Relaxed structures: F-43m ZnTe(110) on Pna21 BiInO3(010)

2 cells of ZnTe(110) on 1 of BiInO3(010), with [001] along [100]; the film is strained by −1.9% and −3.3% in the plane and +1.9% along its normal. The learned potential PET-MAD placed the film on the substrate, for up to three pairs of terminations. DFT then relaxed up to 6 Å on each side of the interface, with the rest of the substrate held and the rest of the film rigid, and the same atoms of each slab alone.

The strained slab of F-43m ZnTe(110) alone (18 Te and 18 Zn atoms), relaxed in r2SCAN+rVV10:
36
Lattice="5.9716 0 0 0 8.3225 0 0 0 32" pbc="T T F"
Te 4.459 2.051 7.01
Te 4.461 6.212 7.011
Zn 5.711 4.13 7.782
Zn 5.711 8.292 7.782
Zn 3.234 2.049 9.326
Zn 3.235 6.21 9.327
Te 1.664 4.13 9.476
Te 1.664 8.291 9.476
Te 4.62 2.044 11.592
Te 4.62 6.205 11.592
Zn 0.205 4.123 11.652
Zn 0.204 8.285 11.652
Zn 3.208 2.039 13.807
Te 1.66 4.12 13.807
Zn 3.208 6.2 13.807
Te 1.66 8.281 13.807
Te 4.646 2.04 15.999
Zn 0.222 4.12 15.999
Te 4.646 6.201 15.999
Zn 0.222 8.281 15.999
Zn 3.208 2.039 18.191
Te 1.66 4.12 18.191
Zn 3.208 6.2 18.191
Te 1.66 8.281 18.191
Zn 0.203 4.124 20.344
Zn 0.203 8.285 20.344
Te 4.618 2.044 20.41
Te 4.618 6.205 20.41
Te 1.662 4.13 22.523
Te 1.662 8.291 22.523
Zn 3.232 2.049 22.673
Zn 3.232 6.21 22.673
Zn 5.707 4.13 24.216
Zn 5.707 8.291 24.216
Te 4.455 2.05 24.99
Te 4.455 6.211 24.99
